Relaxed crystal structures

In4GaP5 (I-4), relaxed in r2SCAN:
{"group": "I-4", "cell": {"a": 9.187, "c": 5.817}, "sites": [["Ga", "2a", 0, 0, 0], ["In", "8g", 0.399, 0.204, -0.0006], ["P", "8g", 0.1907, 0.0936, 0.2337], ["P", "2c", 0, 0.5, 0.25]]}

In4GaP5 (C2), relaxed in r2SCAN:
{"group": "C2", "cell": {"a": 12.968, "b": 5.813, "c": 13.034, "beta": 89.85}, "sites": [["Ga", "4c", 0.1505, 0.25, 0.0468], ["In", "4c", 0.4489, 0.2474, 0.1416], ["In", "4c", 0.7486, 0.2451, 0.2408], ["In", "4c", 0.0495, 0.2438, 0.3454], ["In", "4c", 0.3491, 0.243, 0.4495], ["P", "2a", 0, 0.0319, 0], ["P", "4c", 0.2933, 0.002, 0.0872], ["P", "4c", 0.6001, 0.9829, 0.1884], ["P", "4c", 0.8982, -0.0094, 0.2961], ["P", "4c", 0.1996, -0.0117, 0.3962], ["P", "2b", 0, 0.4899, 0.5]]}

In4GaP5 (P21), relaxed in r2SCAN:
{"group": "P2_1", "cell": {"a": 7.101, "b": 6.74, "c": 10.855, "beta": 109.12}, "sites": [["Ga", "2a", 0.2686, 0, 0.2003], ["In", "2a", 0.4675, 0.0009, 0.5983], ["In", "2a", 0.6691, 0.0006, -0.0008], ["In", "2a", 0.8656, 0.0014, 0.3959], ["In", "2a", 0.0626, 0.0006, 0.8064], ["P", "2a", 0.2717, 0.3532, 0.2015], ["P", "2a", 0.4798, 0.3807, 0.6116], ["P", "2a", 0.666, 0.3811, 0.9872], ["P", "2a", 0.8694, 0.3797, 0.3974], ["P", "2a", 0.0466, 0.3806, 0.8017]]}
